Relaxed structures from a DFT study of these cases:
- a Ga vacancy with added H near the interface of amorphous SiO2 on amorphous InGaZnO4 (model 2)
- a Ga vacancy near the interface of amorphous SiO2 on amorphous InGaZnO4 (model 2)

They can include metastable forms and reference structures, such as a clean host or a free molecule. Learned potentials proposed many of the starting structures, and made any amorphous part.

A periodic cell (Ga19HIn20O150Si35Zn20, charge +1, net moment 1 μB), relaxed in r2SCAN:
245
Lattice="11 0 0 0 11 0 0 0 26.7144" pbc="T T T"
O 3.454 9.139 0.043
In 8.34 5.825 0.093
In 10.959 9.069 0.074
Zn 8.992 1.214 0.248
O 6.954 1.489 0.199
Zn 10.691 3.573 0.629
O 7.205 3.989 0.565
O 6.611 6.94 0.715
O 6.745 9.511 0.921
Zn 5.844 0.195 0.962
O 9.702 10.594 1.007
Ga 2.512 10.552 1.074
Zn 2.65 7.617 1.198
O 9.702 7.868 1.317
Zn 2.329 2.598 1.723
O 3.916 6.302 1.702
O 4.186 0.069 1.799
O 9.523 2.46 1.832
O 1.449 9.198 1.816
O 0.988 4.107 2.034
O 1.575 0.887 2.127
O 9.028 5.384 2.107
In 8.454 9.294 2.274
Zn 10.661 6.612 2.378
Zn 10.518 0.772 2.458
In 7.862 3.494 2.613
In 5.686 6.709 2.6
O 3.493 3.362 2.991
O 1.446 6.862 2.963
In 2.801 5.286 3.19
O 6.573 2.082 3.436
O 7.429 7.707 3.45
Ga 4.538 10.323 3.479
Ga 1.619 8.605 3.646
O 8.924 10.888 3.575
O 6.721 5.125 3.671
O 3.522 8.809 3.739
In 0.016 3.636 3.807
O 6.335 10.28 3.805
Ga 8.452 6.04 3.861
Zn 1.895 0.785 4.138
Zn 4.78 2.465 4.074
O 0.209 1.679 4.321
O 9.114 4.102 4.436
O 4.403 6.3 4.429
O 10.025 6.8 4.437
O 3.795 0.682 4.511
Ga 7.362 0.746 4.463
O 0.891 10.031 4.619
O 1.489 4.669 5.115
Zn 6.862 8.739 5.111
Zn 10.084 0.173 5.187
Ga 5.698 5.191 5.356
Ga 3.709 7.757 5.473
O 4.505 3.724 5.639
O 1.783 7.81 5.575
O 8.619 1.409 5.719
O 5.013 9.064 5.995
In 0.18 6.368 6.144
O 6.648 6.785 6.103
O 8.255 9.637 6.131
Ga 2.724 3.712 6.172
O 6.129 1.061 6.327
In 4.285 0.112 6.519
In 9.03 3.32 6.496
O 6.966 4.248 6.468
Ga 1.085 9.496 6.465
O 2.529 1.882 6.579
O 0.007 0.006 6.956
O 9.484 5.36 7.085
O 4.013 6.716 7.054
Zn 7.817 0.442 7.321
Ga 7.699 5.846 7.324
O 2.672 9.939 7.294
Zn 6.135 2.755 7.432
O 10.827 8.361 7.438
Ga 0.91 1.487 7.485
O 10.922 3.038 7.472
Zn 5.609 7.801 7.498
Ga 9.017 8.876 7.58
O 2.712 4.207 7.977
O 7.986 2.341 8.232
O 1.079 6.191 8.154
Ga 2.988 6.088 8.404
O 8.173 7.451 8.389
O 4.455 0.602 8.648
Zn 3.363 2.402 8.622
Zn 0.652 4.346 8.72
O 8.387 10.188 8.802
O 7.071 5.311 9.041
O 5.438 8.754 9.087
O 1.715 1.501 9.188
Ga 0.604 7.823 9.217
In 3.554 9.684 9.174
O 5.176 3.053 9.255
O 2.546 7.774 9.574
Ga 8.647 6.159 9.848
Ga 8.588 2.745 9.913
O 4.134 5.821 9.883
Ga 5.605 4.721 9.996
O 0.498 9.586 10.014
Zn 9.876 10.652 10.005
O 9.982 1.572 10.252
O 10.306 7.045 10.257
In 7.104 9.007 10.264
O 9.183 4.43 10.448
In 5.312 1.22 10.486
Ga 0.711 2.133 10.578
O 0.951 3.954 10.669
O 3.537 10.532 11.086
O 7.332 2.084 11.158
Ga 3.624 7.099 11.181
O 7.85 7.211 11.179
O 6.16 10.554 11.428
O 8.808 9.81 11.53
H 2.334 4.903 11.623
In 1.589 10.101 11.714
O 6.035 4.778 11.768
Zn 10.566 4.801 11.818
O 5.201 7.805 11.985
O 1.059 1.143 12.079
O 4.17 2.037 12.245
O 3.999 3.339 12.243
O 2.708 5.592 12.222
In 9.681 7.992 12.22
O 2.609 8.207 12.33
In 7.761 0.397 12.512
Zn 6.982 3.389 12.692
In 6.721 6.453 12.802
In 4.434 9.62 12.834
O 10.71 6.334 12.919
Zn 1.429 6.95 13.26
O 0.251 9.232 13.255
O 6.5 1.791 13.673
O 10.333 3.55 13.656
O 8.028 4.771 13.656
O 9.36 0.741 13.833
O 8.211 7.623 13.816
O 2.535 10.421 13.833
In 0.506 1.891 13.867
In 3.522 4.78 14.008
O 5.755 10.416 14.227
O 5.256 6.073 14.36
Si 1.218 9.771 14.464
O 2.254 2.939 14.558
Si 9.162 4.158 14.644
Si 5.803 0.902 14.851
O 2.278 6.236 15.013
O 0.337 0.005 15.172
Si 9.652 10.952 15.213
O 4.323 1.399 15.31
Si 8.154 8.116 15.349
O 8.9 9.554 15.334
O 8.385 3.008 15.493
Si 5.292 7.096 15.65
O 4.012 8.092 15.581
O 1.409 8.636 15.583
O 6.574 8.046 15.72
Si 3.228 2.455 15.769
O 9.855 5.064 15.812
Si 2.527 7.533 15.978
O 4.054 3.89 16.055
O 6.742 1.057 16.18
O 9.327 0.811 16.52
O 8.87 7.297 16.527
Si 8.097 1.855 16.575
O 5.168 6.126 16.942
O 2.359 2.017 17.02
Si 9.377 5.892 17.127
Si 4.744 4.637 17.373
O 2.476 7.371 17.571
O 5.993 3.782 17.866
O 8.21 5.114 17.936
O 8.128 2.444 18.072
O 10.535 6.2 18.203
O 0.471 0.735 18.28
Si 1.748 1.734 18.484
O 3.662 4.662 18.548
Si 7.462 3.827 18.565
Si 2.567 7.817 19.133
O 1.267 3.11 19.173
O 9.818 9.699 19.301
O 2.885 0.988 19.371
O 3.012 9.35 19.37
Si 10.764 0.01 19.549
Si 10.857 6.519 19.767
O 1.143 7.489 19.8
O 3.651 6.907 19.887
Si 3.794 5.317 20.043
O 7.417 3.857 20.172
Si 2.604 10.649 20.261
O 9.873 1.099 20.362
O 0.116 5.089 20.504
O 9.712 7.381 20.535
O 1.014 10.569 20.497
Si 1.22 3.898 20.594
O 5.243 5.126 20.655
Si 9.288 8.939 20.678
O 2.645 4.605 20.911
O 7.701 8.998 21.032
Si 6.482 4.415 21.381
O 0.978 2.782 21.739
O 3.311 10.794 21.689
Si 9.37 0.568 21.816
O 7.749 0.508 21.896
O 9.854 9.969 21.861
Si 7.205 9.995 22.242
O 5.868 3.21 22.266
O 7.263 5.489 22.269
O 5.615 9.865 22.28
O 10.003 1.521 22.949
Si 4.358 10.655 22.903
Si 0.433 2.265 23.166
O 9.556 5.004 23.402
O 8.755 7.417 23.388
O 4.89 1.078 23.454
Si 8.195 5.892 23.53
Si 5.301 2.623 23.642
O 7.801 9.749 23.736
O 1.347 1.237 24.041
O 3.714 9.847 24.142
O 3.935 3.358 24.189
O 0.44 3.514 24.174
O 0.889 6.032 24.286
Si 8.821 8.675 24.408
Si 10.727 4.915 24.488
O 6.443 2.845 24.783
O 3.2 7.335 24.802
O 7.49 5.649 24.935
O 10.261 9.177 24.858
Si 3.932 8.711 25.274
Si 2.016 6.39 25.391
O 5.535 8.466 25.414
Si 1.151 1.308 25.663
Si 3.432 3.54 25.715
O 8.103 8.195 25.813
O 2.708 4.969 25.91
O 10.179 4.93 26.039
O 10.739 1.898 26.199
O 2.347 2.381 26.261
O 1.45 10.845 26.272
Si 6.337 2.945 26.402
Si 6.663 8.299 26.539
O 1.275 7.178 26.595
O 4.725 3.207 26.683

A periodic cell (Ga19HIn20O150Si35Zn20, charge -1, net moment 1 μB), relaxed in r2SCAN:
245
Lattice="11 0 0 0 11 0 0 0 26.7144" pbc="T T T"
In 8.383 5.82 0.133
In 10.966 9.036 0.084
O 3.485 9.081 0.116
O 6.973 1.482 0.165
Zn 9.014 1.173 0.256
O 7.221 3.986 0.589
Zn 10.702 3.534 0.657
O 6.666 6.937 0.747
O 6.771 9.515 0.922
Zn 5.88 0.214 1.002
O 9.72 10.552 1.02
Ga 2.52 10.528 1.1
Zn 2.655 7.577 1.241
O 9.692 7.812 1.308
O 3.926 6.24 1.691
O 4.208 0.047 1.796
O 9.513 2.411 1.816
Zn 2.341 2.545 1.751
O 1.429 9.175 1.814
O 0.994 4.052 2.07
O 9.051 5.333 2.133
O 1.602 0.846 2.165
In 8.451 9.247 2.296
Zn 10.659 6.576 2.404
Zn 10.535 0.729 2.479
In 7.87 3.435 2.63
In 5.691 6.641 2.602
O 3.557 3.339 2.936
O 1.457 6.83 2.946
In 2.8 5.232 3.192
O 6.575 1.999 3.405
O 7.437 7.638 3.455
Ga 4.544 10.256 3.465
Ga 1.625 8.577 3.647
O 8.908 10.836 3.577
O 6.719 5.058 3.674
O 3.529 8.739 3.689
O 6.343 10.201 3.78
In 0.025 3.591 3.856
Ga 8.448 5.974 3.884
Zn 4.781 2.399 4.054
Zn 1.896 0.796 4.263
O 0.148 1.611 4.276
O 9.105 4.05 4.448
O 4.409 6.238 4.408
O 10.032 6.737 4.438
O 3.832 0.619 4.489
Ga 7.328 0.68 4.497
O 0.899 9.992 4.621
O 1.52 4.621 5.1
Zn 6.846 8.675 5.11
Zn 10.052 0.087 5.193
Ga 5.679 5.126 5.369
Ga 3.7 7.678 5.465
O 4.503 3.644 5.622
O 1.791 7.76 5.552
O 8.61 1.347 5.729
O 4.99 8.989 5.967
In 0.177 6.304 6.142
O 6.653 6.719 6.089
O 8.265 9.556 6.095
Ga 2.731 3.635 6.198
O 6.142 0.974 6.268
O 2.393 1.799 6.326
In 4.267 0.077 6.518
In 8.997 3.252 6.517
O 6.954 4.186 6.469
Ga 1.081 9.434 6.468
O 10.977 10.925 6.944
O 4.023 6.56 7.005
O 9.456 5.295 7.097
Zn 7.815 0.371 7.343
Ga 7.681 5.792 7.339
O 2.663 9.92 7.262
Ga 0.91 1.414 7.413
Zn 6.102 2.674 7.399
O 10.914 2.964 7.379
O 10.805 8.275 7.394
Zn 5.567 7.713 7.465
Ga 8.995 8.8 7.567
O 2.746 4.119 7.996
O 1.066 6.058 8.066
O 7.95 2.244 8.249
Ga 2.98 6.086 8.434
O 8.162 7.385 8.415
O 4.439 0.578 8.595
Zn 0.65 4.25 8.65
O 8.348 10.089 8.777
Zn 3.337 2.452 8.919
O 7.079 5.24 9.05
O 5.421 8.659 9.038
O 1.702 1.413 9.101
O 5.24 3.026 9.162
Ga 0.595 7.731 9.161
In 3.552 9.61 9.171
O 2.468 7.767 9.304
O 4.152 5.833 9.922
Ga 8.705 5.97 9.851
Ga 8.544 2.564 9.952
Ga 5.588 4.667 9.963
O 0.434 9.458 10.027
Zn 9.8 10.47 10.039
O 9.929 1.383 10.197
O 10.352 6.852 10.195
In 7.089 8.726 10.244
In 5.277 1.14 10.47
Ga 0.642 1.978 10.499
O 0.85 3.777 10.51
O 9.09 4.237 10.536
O 3.53 10.623 11.016
O 7.942 6.986 11.194
O 6.136 10.382 11.222
O 7.303 1.894 11.265
O 3.918 2.448 11.473
Ga 3.791 6.855 11.507
O 8.776 9.542 11.511
In 1.602 9.99 11.669
H 3.225 1.873 11.836
O 5.938 4.607 11.791
Zn 10.657 4.617 11.777
O 1.073 1.072 12.02
O 5.417 7.752 12.034
O 2.812 8.266 12.145
In 9.856 7.789 12.219
In 7.633 0.043 12.482
Zn 7.224 3.28 12.642
O 3.071 5.519 12.555
In 4.434 9.585 12.737
O 10.933 6.14 12.841
In 6.866 6.326 12.847
In 4.3 4.014 13.177
O 0.278 9.108 13.189
O 8.231 4.672 13.509
O 10.485 3.441 13.639
Zn 1.599 6.092 13.694
O 2.462 10.44 13.738
O 8.966 0.709 13.826
O 5.788 2.594 13.832
O 8.401 7.468 13.827
O 5.779 10.929 13.809
In 0.864 1.9 13.87
O 2.755 2.92 14.118
O 5.461 5.875 14.307
Si 1.164 9.75 14.402
Si 9.331 4.119 14.587
Si 5.565 1.259 14.769
O 0.174 10.989 14.95
Si 9.517 10.94 15.124
O 3.978 7.972 15.277
Si 8.143 8.05 15.308
O 8.874 9.488 15.312
O 4.111 1.289 15.437
O 8.497 3.048 15.473
O 2.006 6.243 15.509
Si 5.277 6.997 15.464
O 6.523 8.055 15.471
O 9.913 5.134 15.73
O 1.469 8.824 15.661
Si 3.099 2.544 15.837
O 1.405 2.572 15.787
O 6.688 1.234 15.948
Si 2.53 7.64 16.028
O 4.01 3.917 16.075
O 9.229 0.756 16.479
Si 8.068 1.881 16.487
O 8.72 7.243 16.572
O 5.155 6.19 16.861
Si 9.411 5.88 17.089
Si 4.679 4.708 17.314
O 2.919 2.078 17.439
O 2.789 7.781 17.615
O 5.961 3.92 17.885
O 8.343 5.011 17.934
O 7.999 2.397 18.012
O 10.564 6.285 18.151
O 0.66 0.85 18.357
Si 7.432 3.82 18.527
O 3.665 4.861 18.561
Si 1.937 1.863 18.657
O 1.3 3.236 19.239
Si 2.689 8.008 19.194
O 9.869 9.84 19.278
Si 10.846 0.129 19.558
O 3.107 9.516 19.594
Si 10.923 6.644 19.694
O 1.201 7.624 19.692
O 2.893 1.179 19.787
O 3.693 7.048 20.006
O 7.41 3.843 20.149
Si 3.837 5.449 20.059
O 9.914 1.199 20.368
O 0.187 5.254 20.505
O 9.771 7.505 20.472
Si 2.599 10.759 20.491
Si 1.27 4.045 20.633
Si 9.324 9.05 20.628
O 0.998 10.625 20.599
O 5.284 5.209 20.678
O 2.705 4.727 20.96
O 7.729 9.09 20.988
Si 6.499 4.428 21.36
Si 9.398 0.649 21.808
O 0.99 2.948 21.801
O 7.776 0.581 21.917
O 9.853 10.045 21.857
O 3.233 10.811 21.957
Si 7.238 10.056 22.227
O 5.864 3.233 22.256
O 7.316 5.453 22.285
O 5.641 9.935 22.293
O 10.036 1.586 22.954
Si 4.413 10.688 23.023
Si 0.467 2.324 23.186
O 9.594 5 23.441
O 8.771 7.417 23.383
Si 8.229 5.886 23.546
O 4.977 1.106 23.552
Si 5.339 2.668 23.656
O 7.829 9.759 23.718
O 1.37 1.258 24.037
O 3.959 3.382 24.198
O 0.473 3.517 24.263
O 0.91 6.04 24.303
O 3.826 9.887 24.29
Si 8.842 8.681 24.396
Si 10.756 4.921 24.535
O 6.489 2.927 24.784
O 3.211 7.346 24.812
O 10.286 9.169 24.855
O 7.54 5.667 24.963
Si 3.971 8.684 25.348
Si 2.04 6.391 25.407
O 5.561 8.385 25.452
Si 1.186 1.297 25.664
Si 3.453 3.538 25.727
O 8.129 8.22 25.808
O 2.732 4.97 25.922
O 10.216 4.932 26.087
O 10.769 1.861 26.218
O 2.372 2.377 26.266
O 1.503 10.833 26.266
Si 6.366 2.955 26.403
O 1.29 7.168 26.608
Si 6.705 8.288 26.561
O 4.752 3.198 26.682

A periodic cell (Ga19HIn20O150Si35Zn20, charge -1, net moment 1 μB), relaxed in r2SCAN:
245
Lattice="11 0 0 0 11 0 0 0 26.7144" pbc="T T T"
O 6.978 1.469 0.127
In 8.389 5.817 0.14
In 10.964 9.009 0.087
Zn 9.013 1.138 0.237
O 3.485 9.04 0.155
O 7.224 3.977 0.566
Zn 10.694 3.505 0.665
O 6.679 6.936 0.759
O 6.769 9.519 0.916
O 9.713 10.516 1.008
Zn 5.912 0.246 1.073
Ga 2.512 10.508 1.106
Zn 2.639 7.549 1.264
O 9.684 7.764 1.298
O 3.914 6.206 1.692
O 4.202 0.036 1.785
O 9.495 2.374 1.792
Zn 2.336 2.52 1.76
O 1.413 9.156 1.822
O 0.984 4.03 2.084
O 9.044 5.299 2.138
O 1.585 0.828 2.159
In 8.439 9.199 2.286
Zn 10.651 6.531 2.406
Zn 10.516 0.699 2.471
In 7.86 3.4 2.604
In 5.684 6.601 2.593
O 3.566 3.319 2.927
O 1.442 6.805 2.957
In 2.791 5.202 3.202
O 6.553 1.921 3.288
Ga 4.513 10.219 3.442
O 7.433 7.588 3.463
O 8.894 10.78 3.562
O 6.705 5.013 3.662
Ga 1.6 8.556 3.661
O 3.504 8.705 3.697
O 6.313 10.135 3.739
In 0.035 3.572 3.885
Ga 8.436 5.926 3.89
Zn 4.777 2.339 4.027
Zn 1.857 0.781 4.281
O 0.104 1.584 4.258
Ga 7.298 0.627 4.434
O 9.093 4.008 4.439
O 4.399 6.211 4.403
O 3.79 0.579 4.458
O 10.023 6.67 4.465
O 0.866 9.968 4.628
O 1.543 4.587 5.115
Zn 6.802 8.621 5.102
Zn 10.029 0.063 5.198
Ga 5.667 5.117 5.358
Ga 3.681 7.649 5.474
O 4.534 3.582 5.622
O 1.77 7.742 5.565
O 8.561 1.284 5.686
O 4.978 8.943 5.991
O 6.082 0.971 6.084
In 0.189 6.263 6.149
O 6.644 6.676 6.117
O 8.193 9.531 6.095
Ga 2.754 3.594 6.247
O 2.346 1.781 6.287
O 6.957 4.166 6.431
In 4.226 0.034 6.483
In 8.953 3.172 6.468
Ga 1.054 9.428 6.484
O 3.997 6.544 6.994
O 10.955 10.921 6.952
Zn 5.963 2.646 7.165
O 9.43 5.2 7.193
Zn 7.664 0.308 7.296
O 2.618 9.945 7.284
Ga 0.909 1.412 7.433
O 10.844 2.923 7.391
Ga 7.618 5.702 7.399
O 10.755 8.249 7.371
Zn 5.547 7.665 7.5
Ga 8.939 8.755 7.545
O 2.926 4.183 7.97
O 0.976 5.953 8.086
O 7.848 2.187 8.153
Ga 2.925 6.064 8.413
O 8.142 7.324 8.396
O 4.851 0.141 8.457
Zn 10.923 4.396 8.702
O 8.25 10.025 8.756
O 5.543 2.973 9.039
O 1.648 1.42 9.132
O 6.982 5.231 9.146
Ga 0.545 7.715 9.12
O 2.393 7.77 9.136
O 5.345 8.347 9.211
In 3.591 9.525 9.166
Zn 2.652 3.124 9.515
Ga 8.406 2.593 9.847
Ga 8.634 6.018 9.834
O 4.047 5.792 9.985
O 0.336 9.417 10.039
Zn 9.722 10.445 9.972
O 9.76 1.365 10.092
Ga 5.448 4.555 10.084
In 5.131 1.159 10.229
O 9.282 4.24 10.207
O 10.339 6.821 10.18
In 7.038 8.766 10.281
O 0.878 3.707 10.43
Ga 0.451 1.897 10.456
O 4.095 2.935 10.753
O 3.483 10.84 10.882
O 7.979 7.038 11.211
O 6.092 10.493 11.167
O 7.271 2.032 11.252
Ga 3.91 6.925 11.509
O 8.728 9.595 11.515
In 1.591 10.081 11.565
Zn 10.739 4.632 11.741
O 2.958 8.456 11.784
O 5.91 4.754 11.907
O 0.786 1.004 11.996
O 5.491 7.853 12.139
H 3.16 2.724 12.165
In 9.884 7.854 12.166
In 7.62 0.181 12.39
Zn 7.186 3.371 12.643
In 4.463 9.771 12.594
O 3.179 5.801 12.774
O 10.948 6.176 12.787
In 6.937 6.419 12.883
O 2.902 2.918 13.09
O 0.402 9.057 13.15
O 8.323 4.73 13.424
O 10.571 3.483 13.588
In 4.397 4.36 13.565
O 2.515 10.504 13.629
O 5.777 0.091 13.75
Zn 1.538 6.216 13.735
O 8.918 0.757 13.802
In 1.091 2.002 13.758
O 5.799 2.761 13.899
O 8.465 7.54 13.851
Si 1.224 9.822 14.334
Si 9.405 4.157 14.521
O 5.617 5.967 14.456
O 0.219 0.053 14.836
Si 5.602 1.378 14.751
Si 9.576 0.021 15.059
O 4.06 8.058 15.34
Si 8.248 8.13 15.334
O 8.991 9.553 15.33
O 4.129 1.414 15.412
O 8.514 3.118 15.399
O 2.043 6.353 15.526
O 1.714 2.635 15.55
Si 5.371 7.129 15.57
O 6.63 8.156 15.579
O 1.575 8.958 15.631
O 9.968 5.158 15.699
O 6.712 1.309 15.94
Si 2.586 7.747 16.039
Si 3.175 2.51 16.131
O 4.023 3.963 16.072
O 9.299 0.849 16.416
Si 8.12 1.95 16.429
O 8.848 7.3 16.571
O 5.173 6.277 16.937
Si 9.473 5.901 17.064
Si 4.708 4.782 17.336
O 2.799 7.865 17.633
O 3.055 2.098 17.672
O 5.981 3.957 17.856
O 8.348 5.073 17.887
O 8.051 2.465 17.959
O 10.616 6.249 18.16
O 0.71 0.861 18.414
Si 7.464 3.869 18.493
O 3.671 4.886 18.564
Si 1.954 1.876 18.801
Si 2.692 8.048 19.214
O 1.298 3.268 19.285
O 9.854 9.857 19.273
Si 10.847 0.124 19.58
O 3.112 9.551 19.631
Si 10.932 6.66 19.699
O 1.203 7.652 19.7
O 2.85 1.204 19.977
O 3.694 7.073 20.009
O 7.425 3.883 20.115
Si 3.843 5.476 20.069
O 9.921 1.205 20.381
O 9.758 7.517 20.444
O 0.197 5.293 20.549
Si 9.304 9.058 20.619
O 0.97 10.58 20.631
Si 2.569 10.735 20.585
Si 1.272 4.082 20.681
O 5.301 5.236 20.661
O 2.72 4.752 20.978
O 7.71 9.096 20.981
Si 6.514 4.445 21.341
Si 9.388 0.651 21.818
O 0.985 2.978 21.834
O 7.765 0.585 21.918
O 9.83 10.045 21.856
O 3.181 10.711 22.053
O 5.866 3.248 22.227
Si 7.229 10.056 22.233
O 7.331 5.457 22.276
O 5.632 9.931 22.311
O 10.03 1.586 22.962
Si 4.414 10.677 23.068
Si 0.459 2.325 23.208
O 9.598 4.997 23.449
O 8.773 7.418 23.377
O 4.966 1.125 23.506
Si 8.235 5.887 23.548
Si 5.339 2.682 23.631
O 7.829 9.759 23.718
O 1.369 1.252 24.036
O 3.961 3.392 24.181
O 0.464 3.508 24.292
O 0.908 6.032 24.305
Si 8.842 8.679 24.397
O 3.874 9.924 24.379
Si 10.753 4.917 24.551
O 6.494 2.929 24.753
O 3.192 7.363 24.804
O 10.289 9.161 24.854
O 7.545 5.67 24.964
Si 2.04 6.388 25.406
Si 3.974 8.671 25.383
O 5.556 8.335 25.463
Si 1.197 1.281 25.667
Si 3.458 3.534 25.716
O 8.127 8.22 25.807
O 2.742 4.97 25.91
O 10.216 4.924 26.102
O 10.777 1.835 26.219
O 2.378 2.372 26.256
O 1.522 10.814 26.257
Si 6.374 2.944 26.376
O 1.286 7.151 26.612
Si 6.706 8.284 26.567
O 4.761 3.189 26.659

A periodic cell (Ga19HIn20O150Si35Zn20, charge -1, net moment 1 μB), relaxed in r2SCAN:
245
Lattice="11 0 0 0 11 0 0 0 26.7144" pbc="T T T"
In 8.4 5.792 0.128
In 10.985 9.016 0.085
Zn 9.027 1.139 0.241
O 6.98 1.45 0.153
O 3.506 9.047 0.159
O 7.239 3.956 0.569
Zn 10.714 3.503 0.653
O 6.692 6.916 0.746
O 6.789 9.498 0.929
O 9.736 10.522 1.008
Zn 5.907 0.205 1.059
Ga 2.532 10.508 1.115
Zn 2.656 7.548 1.262
O 9.716 7.776 1.299
O 3.933 6.208 1.684
O 4.215 0.033 1.815
O 9.518 2.374 1.792
Zn 2.359 2.521 1.755
O 1.434 9.154 1.826
O 1.008 4.03 2.065
O 9.069 5.3 2.117
O 1.606 0.829 2.167
In 8.477 9.204 2.29
Zn 10.682 6.531 2.387
Zn 10.541 0.702 2.476
In 7.881 3.398 2.613
In 5.702 6.615 2.584
O 3.588 3.318 2.923
O 1.47 6.8 2.957
In 2.826 5.203 3.208
O 6.575 1.945 3.355
O 7.45 7.608 3.449
Ga 4.531 10.244 3.491
O 6.729 5.025 3.643
O 8.926 10.794 3.563
Ga 1.621 8.554 3.662
O 3.525 8.723 3.711
O 6.332 10.159 3.774
In 0.059 3.576 3.862
Ga 8.454 5.942 3.86
Zn 4.789 2.36 4.055
Zn 1.89 0.781 4.285
O 0.144 1.594 4.271
Ga 7.335 0.626 4.447
O 9.122 4.007 4.419
O 4.431 6.231 4.387
O 10.039 6.694 4.427
O 3.819 0.602 4.508
O 0.883 9.974 4.624
O 1.559 4.573 5.119
Zn 6.819 8.639 5.108
Zn 10.069 0.089 5.209
Ga 5.685 5.116 5.342
Ga 3.711 7.671 5.467
O 4.524 3.617 5.622
O 1.793 7.742 5.553
O 8.577 1.287 5.692
O 4.998 8.96 6.022
In 0.208 6.265 6.105
O 6.679 6.69 6.071
O 8.224 9.559 6.08
O 6.092 0.981 6.238
Ga 2.766 3.584 6.273
O 2.404 1.76 6.35
O 6.991 4.171 6.395
In 8.999 3.171 6.461
Ga 1.078 9.44 6.471
In 4.215 0.124 6.586
O 4.022 6.513 6.961
O 0.004 10.944 6.968
O 9.495 5.197 7.086
Zn 7.721 0.35 7.32
Zn 6.03 2.706 7.273
Ga 7.72 5.731 7.296
O 2.648 9.913 7.271
O 10.871 2.884 7.436
O 10.789 8.283 7.362
Ga 0.978 1.405 7.516
Zn 5.587 7.629 7.471
Ga 8.984 8.796 7.522
O 2.788 4.162 8.01
O 0.942 5.984 8.059
O 7.925 2.22 8.177
Ga 2.905 6.033 8.348
O 8.233 7.329 8.334
O 4.629 0.189 8.674
Zn 0.063 4.365 8.684
O 8.316 10.059 8.758
O 5.262 3.059 9.005
O 7.103 5.232 9.023
Ga 0.558 7.746 9.1
O 2.398 7.707 9.082
In 3.616 9.424 9.126
O 1.746 1.439 9.211
O 5.431 8.336 9.175
Zn 2.877 3.174 9.655
Ga 8.517 2.635 9.842
Ga 8.675 6.077 9.802
Ga 5.567 4.665 9.879
O 4.125 5.843 9.866
O 0.461 9.505 9.988
Zn 9.802 10.472 9.972
O 9.844 1.399 10.199
O 9.342 4.304 10.187
O 10.36 6.911 10.216
In 5.19 1.37 10.315
In 7.081 8.846 10.272
O 0.94 3.767 10.45
Ga 0.548 1.966 10.499
O 6.098 10.56 11.147
O 7.303 2.086 11.206
O 7.949 7.063 11.178
O 3.256 8.85 11.226
O 3.916 2.898 11.251
Ga 3.948 7.086 11.311
O 3.524 0.37 11.454
O 8.767 9.623 11.498
In 1.609 10.144 11.606
Zn 10.761 4.713 11.683
O 5.978 4.806 11.704
H 3.27 1.253 11.793
O 0.904 1.088 12.067
O 5.47 7.946 12.144
In 9.87 7.809 12.21
In 7.674 0.233 12.344
O 3.135 5.995 12.516
Zn 7.156 3.437 12.595
In 4.563 9.854 12.682
In 4.22 4.229 12.903
O 10.953 6.141 12.854
In 6.858 6.456 12.857
O 0.372 9.075 13.069
O 8.199 4.811 13.441
O 10.365 3.499 13.58
O 2.233 3.733 13.562
O 5.694 2.792 13.737
O 2.543 10.244 13.675
O 5.881 0.128 13.774
O 8.999 0.785 13.752
In 0.808 2.068 13.836
Zn 1.588 5.782 13.785
O 8.428 7.553 13.829
O 5.455 5.914 14.293
Si 1.176 9.702 14.35
Si 9.272 4.24 14.529
Si 5.572 1.465 14.676
O 0.194 10.969 14.866
Si 9.53 0.009 15.049
O 4.043 1.438 15.217
O 3.935 7.974 15.293
Si 8.13 8.137 15.301
O 8.834 9.59 15.304
O 8.411 3.19 15.415
Si 5.254 7.03 15.444
O 6.505 8.097 15.449
O 1.666 2.647 15.559
O 2.006 6.18 15.578
O 1.406 8.764 15.616
O 9.879 5.226 15.69
O 6.608 1.444 15.932
Si 2.493 7.608 16.03
Si 3.169 2.494 16.092
O 4.014 3.883 16.16
O 9.226 0.89 16.366
Si 8.052 2.003 16.427
O 8.72 7.341 16.57
O 5.155 6.22 16.85
Si 9.398 5.963 17.064
Si 4.694 4.756 17.344
O 3.001 1.908 17.576
O 2.743 7.805 17.619
O 5.971 3.97 17.919
O 8.329 5.099 17.918
O 8.04 2.482 17.969
O 10.564 6.33 18.128
O 0.673 0.809 18.413
Si 7.457 3.886 18.523
O 3.666 4.888 18.579
Si 1.944 1.803 18.763
O 1.34 3.224 19.234
Si 2.671 8.011 19.199
O 9.841 9.813 19.295
Si 10.83 0.084 19.597
O 3.086 9.521 19.599
Si 10.911 6.644 19.685
O 1.192 7.617 19.72
O 2.849 1.161 19.947
O 3.689 7.065 20.012
O 7.439 3.89 20.143
Si 3.833 5.467 20.082
O 9.905 1.171 20.387
O 0.171 5.233 20.464
O 9.752 7.481 20.478
Si 1.267 4.042 20.631
Si 9.297 9.022 20.648
O 0.964 10.557 20.644
Si 2.564 10.699 20.57
O 5.281 5.22 20.695
O 2.691 4.741 20.97
O 7.704 9.066 21.008
Si 6.515 4.449 21.36
Si 9.382 0.629 21.83
O 0.97 2.939 21.788
O 7.76 0.564 21.931
O 9.825 10.021 21.875
O 3.188 10.683 22.034
O 5.893 3.241 22.247
O 7.33 5.477 22.281
O 5.631 9.909 22.325
Si 7.227 10.037 22.251
O 10.034 1.569 22.964
Si 4.409 10.664 23.063
Si 0.467 2.311 23.184
O 9.612 5.002 23.433
O 8.793 7.421 23.385
O 4.956 1.116 23.494
Si 8.249 5.891 23.545
Si 5.35 2.667 23.639
O 7.827 9.752 23.738
O 1.38 1.245 24.025
O 3.978 3.389 24.187
O 0.485 3.509 24.252
O 0.926 6.032 24.301
Si 8.857 8.68 24.405
O 3.869 9.918 24.378
Si 10.771 4.913 24.531
O 6.502 2.892 24.769
O 3.215 7.357 24.815
O 10.301 9.174 24.856
O 7.558 5.658 24.957
Si 2.054 6.384 25.407
Si 3.991 8.671 25.387
O 5.576 8.349 25.466
Si 1.208 1.277 25.657
Si 3.469 3.53 25.718
O 8.149 8.208 25.814
O 2.752 4.964 25.912
O 10.233 4.91 26.082
O 10.787 1.836 26.203
O 2.387 2.368 26.249
O 1.536 10.816 26.264
Si 6.379 2.922 26.391
O 1.301 7.152 26.611
Si 6.726 8.272 26.569
O 4.768 3.18 26.668
